Relaxed structures from a DFT study of the aqueous equilibrium [Zn(H2O)6]²⁺ + C6H5O⁻ ⇌ [Zn(C6H5O)(H2O)5]⁺ + H2O; ligand, in any protonation state: phenolate

They can include metastable forms and fragments. Learned potentials proposed many of the starting structures.

A dissolved species (6 C, 15 H, 6 O and 1 Zn atoms, charge +1, singlet), relaxed in B3LYP-D4 in a continuum of water:
28
pbc="F F F"
Zn -0.369 -0.409 -1.418
O 1.006 0.666 -0.477
C 0.952 0.789 0.849
C 1.547 -0.176 1.7
C 1.471 -0.054 3.091
C 0.807 1.029 3.679
C 0.222 1.996 2.85
C 0.291 1.883 1.459
H 2.079 -1.017 1.246
H 1.94 -0.814 3.722
H 0.748 1.122 4.766
H -0.297 2.851 3.292
H -0.165 2.641 0.817
O 1.078 -1.787 -2.25
O -0.253 0.873 -3.161
O -1.779 -1.597 -2.526
O -0.841 -1.728 0.245
O -2.093 0.752 -0.759
H -1.611 -1.641 -3.482
H -1.968 1.082 0.147
H 1.922 -1.747 -1.769
H -0.137 0.418 -4.011
H -0.679 -2.664 0.046
H -2.209 1.55 -1.299
H -2.69 -1.27 -2.442
H 0.488 1.498 -3.103
H 0.813 -2.72 -2.223
H -0.272 -1.527 1.01

A dissolved species (6 C, 13 H, 5 O and 1 Zn atoms, charge +1, singlet), relaxed in B3LYP-D4 in a continuum of water:
25
pbc="F F F"
Zn -1.469 -0.705 0.324
O 0.405 -0.785 0.755
C 1.362 -0.023 0.222
C 1.247 0.554 -1.065
C 2.275 1.341 -1.594
C 3.447 1.573 -0.865
C 3.576 1 0.407
C 2.554 0.216 0.946
H 0.341 0.372 -1.651
H 2.156 1.774 -2.591
H 4.249 2.188 -1.282
H 4.486 1.168 0.991
H 2.659 -0.226 1.941
O -1.653 -2.848 0.267
O -1.735 1.442 0.285
O -2.814 -0.669 1.902
O -2.313 -0.702 -1.562
H -3.463 0.054 1.901
H -2.534 -3.214 0.449
H -2.897 0.047 -1.769
H -1.086 1.886 -0.286
H -3.323 -1.485 2.045
H -1.054 -3.301 0.884
H -2.801 -1.502 -1.816
H -1.616 1.847 1.161

A dissolved species (6 C, 11 H, 4 O and 1 Zn atoms, charge +1, singlet), relaxed in B3LYP-D4 in a continuum of water:
22
pbc="F F F"
Zn -1.001 -1.443 -0.791
O -1.232 -0.014 0.424
C -0.28 0.869 0.756
C 0.998 0.877 0.156
C 1.961 1.818 0.535
C 1.678 2.775 1.517
C 0.411 2.776 2.116
C -0.556 1.84 1.745
H 1.235 0.139 -0.617
H 2.943 1.8 0.054
H 2.433 3.508 1.811
H 0.172 3.516 2.884
H -1.544 1.843 2.215
O -2.735 -2.461 -1.045
O -0.556 -0.968 -2.72
O 0.341 -2.879 -0.251
H -2.705 -3.245 -1.619
H -0.222 -1.693 -3.276
H 1.188 -2.541 0.088
H -3.182 -2.744 -0.228
H 0.57 -3.533 -0.934
H 0.084 -0.242 -2.819

A dissolved species (6 C, 15 H, 6 O and 1 Zn atoms, charge +1, singlet), relaxed in B3LYP-D4 in a continuum of water:
28
pbc="F F F"
Zn -0.154 0.498 -1.435
O -0.846 0.893 0.381
C -0.456 0.151 1.418
C 0.722 0.463 2.141
C 1.134 -0.326 3.221
C 0.389 -1.444 3.615
C -0.783 -1.759 2.913
C -1.202 -0.979 1.833
H 1.3 1.343 1.845
H 2.048 -0.061 3.76
H 0.713 -2.059 4.458
H -1.379 -2.627 3.21
H -2.118 -1.229 1.29
O -1.982 1.202 -2.348
O 0.529 0.207 -3.453
O 1.694 -0.447 -0.78
O 0.844 2.417 -1.625
O -0.943 -1.523 -1.595
H -1.864 1.712 -3.165
H -2.501 1.774 -1.759
H 1.406 0.583 -3.636
H 0.601 -0.732 -3.689
H 2.49 -0.009 -1.123
H 1.777 -0.404 0.19
H 0.55 2.962 -2.374
H 0.688 2.963 -0.837
H -0.743 -2.045 -0.8
H -1.912 -1.526 -1.657

A dissolved species (6 C, 11 H, 4 O and 1 Zn atoms, charge +1, singlet), relaxed in B3LYP-D4 in a continuum of water:
22
pbc="F F F"
Zn -1.016 -1.399 -0.841
O -1.253 0.078 0.314
C -0.283 0.911 0.713
C 1.04 0.834 0.223
C 2.021 1.725 0.668
C 1.714 2.715 1.609
C 0.404 2.8 2.099
C -0.583 1.914 1.661
H 1.297 0.068 -0.516
H 3.037 1.642 0.272
H 2.483 3.41 1.955
H 0.145 3.567 2.834
H -1.604 1.983 2.046
O -2.704 -2.513 -0.949
O -0.726 -1.008 -2.815
O 0.44 -2.718 -0.289
H -2.663 -3.323 -1.487
H -0.596 -1.778 -3.395
H 1.292 -2.306 -0.064
H -3.098 -2.776 -0.1
H 0.645 -3.425 -0.925
H 0.007 -0.4 -3.012

A dissolved species (6 C, 11 H, 4 O and 1 Zn atoms, charge +1, singlet), relaxed in B3LYP-D4 in a continuum of water:
22
pbc="F F F"
Zn -1.011 -1.442 -0.773
O -1.234 -0.024 0.458
C -0.284 0.866 0.775
C 0.989 0.876 0.163
C 1.951 1.824 0.527
C 1.673 2.785 1.505
C 0.412 2.783 2.117
C -0.555 1.841 1.761
H 1.223 0.134 -0.607
H 2.928 1.808 0.036
H 2.427 3.524 1.788
H 0.177 3.527 2.884
H -1.537 1.843 2.24
O -2.726 -2.475 -1.083
O -0.548 -0.944 -2.692
O 0.321 -2.879 -0.21
H -2.708 -3.136 -1.795
H -0.214 -1.664 -3.255
H 1.171 -2.543 0.122
H -3.098 -2.929 -0.307
H 0.543 -3.55 -0.879
H 0.1 -0.222 -2.774

A dissolved species with 12 outer waters (6 C, 39 H, 18 O and 1 Zn atoms, charge +1, singlet), relaxed in B3LYP-D4 in a continuum of water:
64
pbc="F F F"
Zn -0.158 0.195 -0.841
O -0.677 1.061 0.957
C -0.804 0.289 2.052
C 0.218 0.247 3.021
C 0.099 -0.576 4.144
C -1.038 -1.375 4.325
C -2.066 -1.324 3.372
C -1.956 -0.5 2.25
H 1.111 0.856 2.873
H 0.907 -0.6 4.88
H -1.127 -2.022 5.201
H -2.962 -1.937 3.504
H -2.752 -0.469 1.503
O -2.241 0.225 -1.475
O 0.302 -0.287 -2.924
O 1.91 0.111 -0.346
O 0.366 2.226 -1.556
O -0.383 -1.861 -0.366
H -2.292 0.463 -2.433
H -2.673 0.969 -0.996
H 1.185 0.1 -3.121
H 0.375 -1.261 -3.059
H 2.506 0.268 -1.098
H 2.333 -0.568 0.237
H -0.407 2.712 -1.933
H 0.631 2.736 -0.755
H 0 -2.228 0.479
H -1.339 -2.128 -0.386
O -2.767 2.432 0.061
H -3.491 2.536 0.695
H -2.014 1.984 0.545
O 3.779 0.235 3.257
H 4.709 0.203 3.527
H 3.673 1.103 2.787
O -1.942 3.404 -2.396
H -2.373 3.219 -1.53
H -1.973 4.365 -2.515
O -1.891 1.089 -4.053
H -1.852 1.988 -3.669
H -1.014 0.691 -3.866
O -2.422 -3.736 -3.163
H -1.447 -3.602 -3.096
H -2.55 -4.695 -3.114
O 0.716 -2.952 1.818
H 0.293 -2.609 2.623
H 1.595 -2.503 1.783
O 0.948 3.106 0.982
H 0.508 3.884 1.356
H 0.315 2.333 1.112
O -3.014 -2.357 -0.811
H -2.9 -2.88 -1.639
H -2.97 -1.42 -1.105
O 3.458 2.603 1.934
H 4.024 2.627 1.148
H 2.544 2.777 1.595
O 2.557 1.272 -2.909
H 1.877 1.882 -2.542
H 2.978 1.74 -3.645
O 0.219 -3.019 -2.755
H 0.135 -2.771 -1.801
H 0.988 -3.605 -2.818
O 3.046 -1.589 1.426
H 3.819 -2.097 1.138
H 3.373 -0.961 2.128
